Relaxed point defects in GaMg2Ge2P5 (C2221)

Each is one defect in a periodic cell, named by the atoms that it adds and removes. Nearby atoms may have rearranged, and its site needn't be the most stable one. Unless it was free, the lattice is the bulk crystal's, which may come from another functional.

Mg in place of one P atom (Ga8Ge16Mg17P39, charge -2, atomic moments summing to 0.5 μB), loosely relaxed in r2SCAN:
80
Lattice="0 0 11.4208 0 11.2826 5.7104 -13.4548 2.8207 0" pbc="T T T"
P -13.396 4.368 1.403
P -5.484 1.362 1.499
Mg -8.69 4.703 1.856
Mg -12.003 2.74 2.74
Ge -1.306 2.817 2.812
Ga -6.777 2.89 2.917
Ge -4.045 5.653 2.865
P -10.18 4.02 3.88
Mg -10.424 6.503 3.906
P -2.657 1.395 4.107
P -13.299 6.808 4.22
P -2.639 6.975 4.162
P -5.359 4.346 4.288
P -7.998 7.154 4.317
P -10.715 9.724 4.313
Ge -9.242 2.774 5.584
Ge -12.104 11.111 5.634
Mg -4.021 2.777 5.727
Ge -12.114 5.247 5.711
Mg -1.261 5.484 5.694
Ga -6.748 5.637 5.711
Mg -4.015 8.448 5.69
Ge -9.281 8.509 5.741
Mg -1.249 11.235 5.698
Ga -6.779 11.368 5.671
P -10.699 6.988 6.84
P -10.804 12.554 6.837
P -7.994 4.108 7.06
P -0.013 7.12 7.12
P -7.985 9.874 7.101
P -5.396 1.285 7.224
P -5.433 6.991 7.164
P -0.229 1.622 7.258
P -2.737 4.236 7.333
P -2.676 9.892 7.252
Mg -12.228 2.826 8.471
Mg -9.38 5.64 8.538
Mg -12.076 8.34 8.473
Ge -1.341 8.45 8.523
Ge -4.051 11.32 8.524
Ga -6.667 2.832 8.592
Ge -4.107 5.664 8.558
Ga -6.654 8.534 8.55
Mg -9.44 11.315 8.573
Ge -1.505 2.815 8.723
P -2.676 7.027 9.808
P -5.335 9.966 9.944
P -13.428 12.555 9.94
P -2.785 1.368 10.018
P -10.809 4.156 10.008
P -5.48 4.406 9.981
P -13.437 6.883 10.013
P -7.981 7.212 9.975
P -10.767 9.776 10.131
P -7.904 12.64 10.087
Ge -12.039 5.578 11.362
Mg -1.329 5.641 11.383
Ge -9.323 8.442 11.41
Mg -3.971 8.463 11.413
Ge -12.062 11.3 11.351
Mg -1.326 11.275 11.429
Ge -9.44 2.878 11.486
Mg -4.145 2.888 11.474
Ga -6.899 5.648 11.532
Ga -6.694 11.198 11.472
P -10.759 12.795 12.591
P -10.541 6.863 12.704
P -0.019 7.262 12.766
P -8.008 9.752 12.837
P -5.337 6.992 12.883
P -2.674 4.267 12.989
P -2.691 9.902 13.031
Mg -12.161 8.442 14.049
Mg -9.423 11.348 14.238
Ga -6.627 8.442 14.267
Ge -1.371 8.438 14.28
Ge -4.055 11.281 14.334
P -5.43 9.974 15.683
P -13.419 12.449 15.666
P -8.069 12.849 15.741

Mg in place of one Ge atom (Ga8Ge15Mg17P40, charge -2), relaxed in r2SCAN:
80
Lattice="0 0 11.4208 0 11.2826 5.7104 -13.4548 2.8207 0" pbc="T T T"
P -8.04 4.107 1.358
P -5.405 1.299 1.465
P -0.071 1.553 1.525
Ga -6.684 2.824 2.823
Ge -4.063 5.631 2.836
Mg -9.399 5.676 2.831
Mg -12.169 2.828 2.852
Ge -1.393 2.751 2.898
P -2.688 7.011 4.124
P -2.767 1.375 4.199
P -5.447 4.344 4.208
P -0.012 4.044 4.293
P -8.011 7.163 4.334
P -10.741 4.208 4.413
P -10.776 9.858 4.446
Ge -9.389 2.821 5.705
Mg -4.119 2.836 5.701
Ge -12.077 5.639 5.707
Ga -6.772 5.642 5.705
Mg -1.307 5.638 5.714
Mg -4.029 8.427 5.715
Ge -9.388 8.464 5.711
Ge -12.087 11.31 5.723
Ga -6.734 11.252 5.709
Mg -1.313 11.318 5.755
P -10.741 7.072 7
P -10.745 12.733 6.992
P -0.012 1.592 7.12
P -8.002 4.12 7.081
P -0.001 7.236 7.138
P -8.021 9.772 7.097
P -5.414 1.308 7.195
P -2.77 4.275 7.221
P -5.439 6.949 7.188
P -2.721 9.883 7.284
Ge -1.394 2.887 8.51
Mg -12.121 2.829 8.553
Ga -6.673 2.803 8.579
Mg -9.403 5.598 8.582
Ge -4.079 5.643 8.561
Mg -12.165 8.445 8.571
Ga -6.696 8.45 8.58
Ge -1.381 8.458 8.568
Mg -9.421 11.284 8.564
Ge -4.068 11.274 8.577
P -2.677 1.395 9.815
P -0.079 4.087 9.892
P -2.73 7.039 9.851
P -5.44 9.979 9.945
P -5.422 4.328 9.959
P -13.452 12.498 9.997
P -8.023 12.802 10.027
P -10.667 4.092 10.059
P -8.042 7.162 10.052
P -10.733 9.824 10.135
Ge -9.367 2.784 11.353
Mg -4.008 2.814 11.415
Mg -12.051 5.637 11.412
Ga -6.791 5.636 11.417
Mg -1.318 5.603 11.376
Mg -4.066 8.471 11.419
Ge -12.076 11.244 11.405
Ga -6.756 11.311 11.42
Mg -1.312 11.278 11.413
Ge -9.358 8.486 11.486
P -10.77 12.703 12.682
P -10.665 7.178 12.769
P -0.004 7.199 12.845
P -7.978 9.822 12.804
P -5.43 6.947 12.885
P -2.687 4.239 13.015
P -2.696 9.889 12.986
Mg -12.115 8.441 14.282
Ga -6.664 8.475 14.276
Ge -1.359 8.456 14.27
Mg -9.418 11.28 14.277
Ge -4.046 11.283 14.278
P -0.013 9.717 15.702
P -5.38 9.952 15.665
P -7.98 12.734 15.753

Mg in place of one Ge atom (Ga8Ge15Mg17P40, charge -1, atomic moments summing to 0.5 μB), relaxed in r2SCAN:
80
Lattice="0 0 11.4208 0 11.2826 5.7104 -13.4548 2.8207 0" pbc="T T T"
P -8.028 4.099 1.354
P -5.405 1.3 1.463
P -0.118 1.518 1.552
Ga -6.68 2.819 2.825
Ge -4.072 5.639 2.84
Mg -9.37 5.654 2.842
Mg -12.132 2.828 2.87
Ge -1.417 2.786 2.909
P -2.684 7.014 4.121
P -2.767 1.372 4.198
P -5.45 4.346 4.213
P -0.005 4.051 4.289
P -8.013 7.169 4.344
P -10.727 4.218 4.425
P -10.769 9.862 4.446
Ge -9.378 2.82 5.706
Mg -4.121 2.838 5.703
Ge -12.08 5.639 5.708
Mg -1.308 5.643 5.71
Ga -6.768 5.651 5.709
Mg -4.011 8.439 5.706
Ge -9.392 8.468 5.718
Ga -6.73 11.244 5.709
Ge -12.081 11.306 5.723
Mg -1.325 11.326 5.682
P -10.756 7.078 7.004
P -10.744 12.729 6.996
P -0.009 1.592 7.124
P -8.003 4.126 7.089
P -8.021 9.773 7.101
P -13.453 10.057 7.14
P -5.424 1.301 7.187
P -2.768 4.281 7.217
P -5.427 6.963 7.186
P -2.696 9.907 7.285
Mg -12.114 2.824 8.543
Ge -1.398 2.89 8.5
Ga -6.669 2.807 8.577
Mg -9.419 5.601 8.575
Ge -4.073 5.65 8.557
Mg -12.188 8.432 8.589
Ga -6.698 8.448 8.575
Ge -1.37 8.462 8.566
Mg -9.424 11.274 8.569
Ge -4.072 11.278 8.573
P -2.699 1.41 9.794
P -2.728 7.052 9.846
P -0.099 4.057 9.936
P -5.443 9.974 9.944
P -5.419 4.336 9.951
P -8.048 7.151 10.05
P -13.442 12.501 9.997
P -8.025 12.799 10.023
P -10.666 4.074 10.082
P -10.744 9.811 10.135
Ge -9.346 2.764 11.36
Mg -4.02 2.819 11.408
Mg -12.034 5.622 11.423
Ga -6.788 5.633 11.413
Mg -1.331 5.624 11.379
Mg -4.068 8.471 11.42
Ge -12.065 11.248 11.406
Ga -6.764 11.306 11.408
Mg -1.306 11.28 11.414
Ge -9.369 8.471 11.474
P -10.758 12.704 12.683
P -10.656 7.17 12.81
P -0.003 7.21 12.838
P -7.986 9.808 12.799
P -5.436 6.947 12.884
P -2.704 4.248 13.01
P -2.695 9.893 12.978
Mg -12.123 8.463 14.286
Ga -6.668 8.471 14.273
Ge -1.364 8.458 14.26
Mg -9.411 11.277 14.273
Ge -4.055 11.277 14.265
P -0.007 9.707 15.696
P -5.38 9.949 15.661
P -7.968 12.726 15.749

Ga in place of one P atom (Ga9Ge16Mg16P39, charge -2), relaxed in r2SCAN:
80
Lattice="0 0 11.4208 0 11.2826 5.7104 -13.4548 2.8207 0" pbc="T T T"
P -13.438 4.396 1.414
P -5.44 1.293 1.514
Ga -8.082 4.189 1.481
Mg -12.077 2.815 2.818
Ge -1.368 2.802 2.837
Ga -6.692 2.863 2.884
Ge -4.074 5.641 2.864
Mg -9.493 5.735 2.901
P -2.69 1.355 4.108
P -2.677 7.019 4.124
P -5.367 4.337 4.299
P -13.439 6.85 4.263
P -8.025 7.162 4.348
P -10.762 4.211 4.446
P -10.761 9.816 4.414
Ge -9.363 2.819 5.71
Mg -4.014 2.783 5.712
Ge -12.092 5.62 5.741
Ga -6.756 5.64 5.713
Mg -1.316 5.599 5.685
Ge -9.366 8.475 5.724
Mg -4.029 8.452 5.698
Ge -12.101 11.232 5.709
Ga -6.782 11.325 5.694
Mg -1.316 11.272 5.712
P -10.787 12.684 6.922
P -10.741 7.072 6.999
P -8.014 4.132 7.099
P -0.001 7.158 7.128
P -8.025 9.816 7.094
P -5.412 1.302 7.193
P -0.054 1.589 7.153
P -5.425 6.974 7.175
P -2.688 4.24 7.269
P -2.664 9.853 7.282
Ge -4.068 5.63 8.538
Ge -4.055 11.244 8.529
Mg -12.177 2.814 8.552
Ga -6.673 2.822 8.589
Ge -1.401 2.818 8.592
Mg -9.4 5.629 8.587
Mg -12.116 8.442 8.578
Ge -1.342 8.421 8.554
Ga -6.679 8.503 8.561
Mg -9.4 11.348 8.551
P -2.687 7.01 9.833
P -2.736 1.401 9.897
P -5.436 4.382 9.939
P -0.005 4.048 9.996
P -8.015 7.19 9.998
P -5.401 9.97 9.961
P -13.434 12.517 9.962
P -10.787 4.173 10.093
P -10.739 9.871 10.118
P -7.991 12.777 10.08
Ge -9.373 2.829 11.43
Ge -12.066 5.619 11.388
Mg -1.32 5.629 11.422
Ge -9.374 8.465 11.389
Mg -4.017 8.458 11.423
Ge -12.076 11.287 11.405
Ga -6.772 11.266 11.448
Mg -1.305 11.276 11.395
Mg -4.137 2.848 11.453
Ga -6.846 5.649 11.452
P -10.802 7.123 12.655
P -10.768 12.726 12.697
P -0.009 7.238 12.834
P -8.02 9.738 12.812
P -5.389 6.972 12.891
P -2.705 4.255 12.994
P -2.69 9.926 12.994
Mg -9.419 11.257 14.249
Ga -6.653 8.436 14.285
Mg -12.157 8.462 14.258
Ge -1.379 8.471 14.262
Ge -4.07 11.287 14.296
P -0.01 9.672 15.703
P -5.422 9.975 15.674
P -8.056 12.765 15.691

Ga in place of one P atom (Ga9Ge16Mg16P39, charge -1, atomic moments summing to 0.4 μB), relaxed in r2SCAN:
80
Lattice="0 0 11.4208 0 11.2826 5.7104 -13.4548 2.8207 0" pbc="T T T"
Ga -7.959 4.085 1.333
P -13.439 4.398 1.419
P -5.45 1.323 1.51
Mg -12.114 2.797 2.828
Ge -1.369 2.811 2.838
Ge -4.081 5.642 2.857
Mg -9.417 5.697 2.92
Ga -6.705 2.844 2.96
P -2.695 1.376 4.115
P -2.695 7.016 4.125
P -5.373 4.341 4.305
P -13.443 6.867 4.259
P -10.747 4.184 4.428
P -7.993 7.167 4.351
P -10.765 9.808 4.411
Ge -9.375 2.809 5.734
Mg -4.019 2.79 5.729
Ge -12.078 5.634 5.706
Ga -6.747 5.646 5.735
Mg -1.335 5.602 5.69
Ge -9.37 8.47 5.714
Mg -4.032 8.458 5.703
Ge -12.119 11.215 5.703
Ga -6.789 11.332 5.699
Mg -1.311 11.271 5.711
P -10.813 12.663 6.937
P -10.738 7.067 6.986
P -0.036 1.597 7.118
P -8.017 4.133 7.104
P -0.027 7.167 7.134
P -8.026 9.811 7.08
P -5.417 1.307 7.206
P -5.416 6.975 7.191
P -2.699 4.246 7.288
P -2.684 9.88 7.28
Mg -12.213 2.799 8.537
Ge -4.064 11.276 8.541
Ga -6.68 2.83 8.596
Ge -1.378 2.828 8.579
Mg -9.408 5.626 8.586
Ge -4.065 5.643 8.561
Mg -12.121 8.446 8.562
Ge -1.365 8.438 8.557
Ga -6.671 8.519 8.551
Mg -9.409 11.323 8.554
P -2.691 7.021 9.847
P -2.706 1.402 9.878
P -5.441 4.387 9.956
P -13.45 6.878 9.995
P -8.021 7.21 9.98
P -5.41 9.99 9.959
P -13.449 12.507 9.976
P -10.82 4.165 10.071
P -10.747 9.853 10.128
P -8.019 12.76 10.099
Ge -9.458 2.801 11.404
Mg -4.104 2.842 11.437
Ge -12.073 5.614 11.386
Mg -1.321 5.633 11.421
Ga -6.82 5.735 11.422
Ge -9.368 8.467 11.397
Mg -4.012 8.486 11.417
Ge -12.079 11.278 11.408
Mg -1.314 11.281 11.39
Ga -6.773 11.266 11.465
P -10.73 7.051 12.663
P -10.779 12.718 12.71
P -8.022 9.743 12.822
P -13.451 10.043 12.839
P -5.384 6.999 12.891
P -2.707 4.257 12.994
P -2.678 9.926 12.998
Mg -12.123 8.432 14.236
Ga -6.638 8.466 14.292
Ge -1.381 8.451 14.264
Mg -9.425 11.26 14.262
Ge -4.056 11.291 14.295
P -0.021 9.657 15.705
P -5.413 9.997 15.684
P -8.066 12.781 15.708

Ge in place of one Mg atom (Ga8Ge17Mg15P40, charge +2), relaxed in r2SCAN:
80
Lattice="0 0 11.4208 0 11.2826 5.7104 -13.4548 2.8207 0" pbc="T T T"
P -8.048 4.125 1.389
P -13.453 4.396 1.386
P -5.418 1.306 1.473
Mg -12.142 2.818 2.85
Ga -6.688 2.81 2.847
Ge -1.313 2.829 2.813
Ge -4.099 5.684 2.813
Mg -9.398 5.627 2.894
P -2.682 1.434 4.086
P -2.721 7.008 4.112
P -5.402 4.326 4.197
P -0.005 4.061 4.281
P -8.007 7.15 4.341
P -10.783 4.19 4.44
P -10.746 9.836 4.422
Ge -9.401 2.792 5.702
Mg -4.044 2.824 5.697
Ga -6.754 5.623 5.708
Mg -1.335 5.639 5.707
Ge -12.074 5.655 5.718
Ge -9.369 8.459 5.71
Mg -4.055 8.452 5.714
Mg -1.296 11.197 5.687
Ge -12.08 11.258 5.691
Ga -6.778 11.298 5.699
P -10.749 7.081 6.993
P -10.789 12.724 6.965
P -8.028 4.106 7.075
P -0.002 7.211 7.135
P -8.018 9.777 7.082
P -5.414 1.305 7.168
P -13.445 4.482 7.208
P -5.408 6.943 7.211
P -2.72 4.273 7.302
P -2.685 9.839 7.321
Ga -6.694 2.796 8.548
Mg -9.389 5.636 8.547
Mg -12.11 8.485 8.547
Mg -9.406 11.297 8.531
Mg -12.151 2.818 8.561
Ge -1.434 2.849 8.599
Ge -4.106 5.586 8.601
Ge -1.312 8.446 8.596
Ga -6.677 8.472 8.563
Ge -4.049 11.282 8.554
P -2.687 1.356 9.867
P -2.677 6.965 9.943
P -5.406 9.978 9.934
P -5.469 4.305 9.964
P -8.03 7.159 10.026
P -0.003 9.707 10.022
P -8.034 12.784 10.027
P -10.783 4.233 10.116
P -0.046 4.152 10.068
P -10.728 9.836 10.116
Ge -9.412 2.84 11.414
Mg -4.08 2.783 11.377
Ga -6.813 5.635 11.42
Ge -1.338 5.64 11.412
Ge -9.362 8.466 11.418
Ge -12.064 11.255 11.366
Ga -6.768 11.278 11.411
Mg -1.296 11.362 11.437
Ge -12.049 5.662 11.469
Mg -4.078 8.491 11.456
P -10.719 7.088 12.724
P -10.789 12.689 12.708
P -0.05 7.117 12.774
P -8.021 9.779 12.802
P -2.671 4.313 12.88
P -5.463 6.964 12.871
P -2.693 9.925 12.965
Ge -1.44 8.429 14.234
Mg -12.11 8.428 14.295
Ga -6.685 8.475 14.286
Mg -9.405 11.282 14.277
Ge -4.073 11.283 14.272
P -13.448 12.439 15.623
P -5.419 9.98 15.662
P -8.051 12.809 15.746

Ge in place of one Ga atom (Ga7Ge17Mg16P40, charge -1), relaxed in r2SCAN:
80
Lattice="0 0 11.4208 0 11.2826 5.7104 -13.4548 2.8207 0" pbc="T T T"
P -13.437 4.406 1.423
P -5.421 1.295 1.473
P -8.073 3.942 1.563
Mg -12.121 2.816 2.85
Ge -1.369 2.821 2.839
Ga -6.684 2.698 2.943
Mg -9.407 5.611 2.861
Ge -4.075 5.624 2.859
P -2.694 1.393 4.131
P -2.689 7.013 4.144
P -5.432 4.311 4.245
P -13.441 6.866 4.264
P -8.029 7.141 4.323
P -10.753 4.185 4.431
P -10.768 9.827 4.41
Ga -6.766 11.321 5.639
Ge -9.382 2.808 5.723
Mg -4.04 2.819 5.717
Ge -12.072 5.639 5.712
Ga -6.774 5.639 5.706
Mg -1.307 5.619 5.704
Ge -9.375 8.473 5.698
Mg -4.036 8.457 5.702
Ge -12.098 11.252 5.704
Mg -1.311 11.281 5.715
P -10.744 7.095 6.991
P -8.028 9.864 7.002
P -10.777 12.686 6.991
P -8.025 4.138 7.087
P -0.007 7.201 7.143
P -5.413 1.313 7.199
P -13.448 4.41 7.157
P -5.437 6.973 7.168
P -2.704 4.261 7.29
P -2.696 9.893 7.281
Ga -6.69 8.587 8.466
Mg -12.128 2.832 8.6
Ge -1.373 2.828 8.575
Ga -6.669 2.854 8.569
Mg -9.403 5.659 8.554
Ge -4.088 5.662 8.563
Mg -12.112 8.463 8.576
Ge -1.371 8.456 8.562
Mg -9.396 11.288 8.568
Ge -4.057 11.282 8.566
P -2.7 7.029 9.846
P -8.072 7.328 9.846
P -2.701 1.396 9.866
P -5.423 9.988 9.945
P -5.448 4.381 9.957
P -13.439 6.876 9.999
P -0.012 9.712 9.984
P -10.765 9.874 10.143
P -8.026 12.715 10.127
P -10.708 4.201 10.159
Mg -4.086 2.845 11.421
Ge -12.056 5.638 11.418
Mg -1.317 5.644 11.417
Ge -6.985 5.657 11.434
Ge -9.369 8.488 11.366
Mg -4.068 8.451 11.415
Ge -12.092 11.306 11.423
Mg -1.312 11.297 11.424
Ge -9.379 2.784 11.476
Ga -6.769 11.247 11.489
P -10.707 7.076 12.675
P -10.768 12.731 12.726
P -0.001 7.232 12.843
P -8.024 9.734 12.832
P -5.418 6.918 12.891
P -2.706 4.256 12.98
P -2.702 9.898 12.982
Mg -12.124 8.444 14.242
Ga -6.658 8.425 14.277
Ge -1.38 8.456 14.273
Mg -9.407 11.278 14.279
Ge -4.052 11.288 14.276
P -5.408 9.972 15.642
P -0.007 9.684 15.705
P -8.033 12.829 15.723

Ga in place of one Mg atom (Ga19Ge36Mg35P90, charge +1), relaxed in r2SCAN:
180
Lattice="13.4548 8.462 0 13.4548 -8.462 0 0 0 -17.1311" pbc="T T T"
Mg 9.381 -5.63 -17.11
Ga 6.678 -2.823 -17.123
Mg 12.141 -2.815 -17.128
Ge 14.829 5.68 -17.1
P 16.14 1.449 -15.857
P 13.406 -6.973 -15.769
P 16.125 -4.242 -15.845
P 2.722 -1.365 -15.838
P 8.033 -1.511 -15.661
P 18.849 -1.528 -15.739
P 13.45 -1.231 -15.702
P 5.44 1.311 -15.744
P 21.442 1.314 -15.677
P 8.024 4.134 -15.662
P 18.867 4.135 -15.748
P 13.463 4.414 -15.715
P 10.747 -4.203 -15.566
P 24.234 -1.332 -15.648
P 10.759 1.441 -15.557
Ge 12.038 -5.679 -14.309
Mg 17.512 -5.642 -14.271
Ge 9.379 -2.817 -14.27
Mg 14.763 -2.822 -14.284
Ga 20.219 -2.826 -14.279
Mg 1.329 -0.012 -14.266
Ga 6.789 0.002 -14.271
Ge 12.079 0.002 -14.272
Mg 17.479 0.005 -14.276
Ge 22.822 0.029 -14.316
Ge 9.385 2.828 -14.286
Mg 14.766 2.818 -14.267
Ga 20.212 2.829 -14.274
Mg 17.507 5.642 -14.259
Ge 12.113 5.669 -14.306
P 10.759 -1.444 -12.993
P 24.191 1.367 -13.006
P 10.752 4.254 -13.039
P 13.455 -4.459 -12.91
P 8.023 -4.131 -12.894
P 21.499 -1.309 -12.929
P 8.039 1.523 -12.89
P 18.878 -4.126 -12.8
P 5.435 -1.305 -12.803
P 13.443 1.239 -12.842
P 18.874 1.51 -12.808
P 13.454 6.886 -12.849
P 16.14 -1.441 -12.703
P 2.7 1.387 -12.707
P 16.153 4.2 -12.699
Mg 9.403 -5.638 -11.417
Ge 14.821 -5.649 -11.429
Ga 6.674 -2.823 -11.414
Mg 12.154 -2.848 -11.448
Ge 17.517 -2.818 -11.421
Ge 4.07 -0.002 -11.425
Mg 9.412 -0.002 -11.417
Ge 14.818 0.001 -11.417
Ga 20.139 0 -11.435
Mg 25.583 -0.002 -11.417
Ga 6.677 2.822 -11.417
Mg 12.121 2.845 -11.438
Ge 17.521 2.814 -11.414
Mg 9.406 5.65 -11.425
Ge 14.828 5.638 -11.42
P 16.135 -4.2 -10.147
P 2.693 -1.377 -10.144
P 16.151 1.434 -10.135
P 13.447 -6.876 -9.999
P 18.889 -1.513 -10.047
P 13.443 -1.239 -10.001
P 5.417 1.311 -10.037
P 21.484 1.302 -9.953
P 8.036 4.129 -9.951
P 18.874 4.126 -10.031
P 13.447 4.411 -9.998
P 10.762 -4.204 -9.853
P 8.026 -1.514 -9.948
P 24.205 -1.384 -9.846
P 10.757 1.445 -9.85
Ge 12.077 -5.643 -8.566
Mg 17.485 -5.638 -8.569
Ge 9.387 -2.821 -8.57
Mg 14.758 -2.817 -8.563
Ga 20.235 -2.82 -8.567
Mg 1.306 0 -8.566
Ga 6.771 0 -8.566
Ge 12.076 -0.001 -8.565
Mg 17.51 0 -8.566
Ge 22.838 0 -8.565
Ge 9.387 2.82 -8.562
Mg 14.758 2.817 -8.568
Ga 20.235 2.821 -8.565
Ge 12.077 5.642 -8.564
Mg 17.485 5.639 -8.563
P 10.756 -1.446 -7.281
P 24.205 1.383 -7.285
P 10.761 4.202 -7.279
P 8.035 -4.128 -7.181
P 21.483 -1.302 -7.178
P 8.025 1.514 -7.183
P 13.448 -4.411 -7.134
P 18.875 -4.126 -7.101
P 5.418 -1.311 -7.095
P 13.443 1.239 -7.131
P 18.889 1.513 -7.085
P 13.447 6.877 -7.133
P 16.151 -1.434 -6.997
P 2.693 1.378 -6.988
P 16.136 4.2 -6.985
Mg 9.406 -5.65 -5.708
Ge 14.829 -5.638 -5.712
Ga 6.676 -2.822 -5.713
Mg 12.122 -2.846 -5.694
Ge 17.521 -2.814 -5.718
Ge 4.07 0.002 -5.707
Mg 9.412 0.002 -5.715
Ge 14.818 -0.001 -5.715
Ga 20.138 0 -5.696
Mg 25.583 0.002 -5.714
Ga 6.673 2.824 -5.716
Mg 12.154 2.847 -5.684
Ge 17.517 2.818 -5.711
Mg 9.403 5.638 -5.715
Ge 14.821 5.65 -5.704
P 16.153 -4.2 -4.432
P 2.7 -1.387 -4.424
P 16.14 1.441 -4.428
P 13.455 -6.887 -4.283
P 18.873 -1.511 -4.323
P 13.443 -1.239 -4.289
P 5.433 1.304 -4.329
P 18.878 4.125 -4.331
P 8.04 -1.522 -4.242
P 21.5 1.308 -4.203
P 8.024 4.131 -4.237
P 13.455 4.46 -4.222
P 10.752 -4.255 -4.094
P 24.192 -1.369 -4.126
P 10.759 1.444 -4.138
Mg 17.506 -5.642 -2.872
Mg 14.766 -2.818 -2.864
Ga 20.212 -2.83 -2.858
Mg 1.329 0.011 -2.865
Ga 6.789 -0.002 -2.861
Ge 12.079 -0.002 -2.859
Mg 17.479 -0.005 -2.856
Ge 9.38 2.817 -2.861
Ga 20.221 2.825 -2.853
Mg 17.512 5.643 -2.86
Ge 12.113 -5.67 -2.825
Ge 9.386 -2.828 -2.846
Ge 22.824 -0.03 -2.817
Mg 14.764 2.822 -2.848
Ge 12.038 5.678 -2.823
P 10.758 -1.442 -1.575
P 10.748 4.202 -1.566
P 8.024 -4.133 -1.471
P 21.443 -1.313 -1.457
P 24.233 1.332 -1.484
P 8.032 1.512 -1.471
P 13.463 -4.415 -1.418
P 18.867 -4.137 -1.383
P 5.441 -1.311 -1.387
P 13.451 1.231 -1.431
P 18.85 1.528 -1.393
P 13.406 6.971 -1.364
P 16.141 -1.449 -1.275
P 2.722 1.366 -1.294
P 16.126 4.242 -1.286
Ge 14.828 -5.68 -0.032
Ge 17.501 -2.843 0.001
Ge 4.098 0 -0.001
Mg 9.415 0 -0.001
Ge 14.82 0 -0.001
Ga 20.077 -0.001 0
Ga 25.569 -0.002 -0.001
Ga 6.678 2.822 -0.007
Mg 12.141 2.814 -0.003
Ge 17.501 2.842 -0.001
Mg 9.381 5.631 -0.023
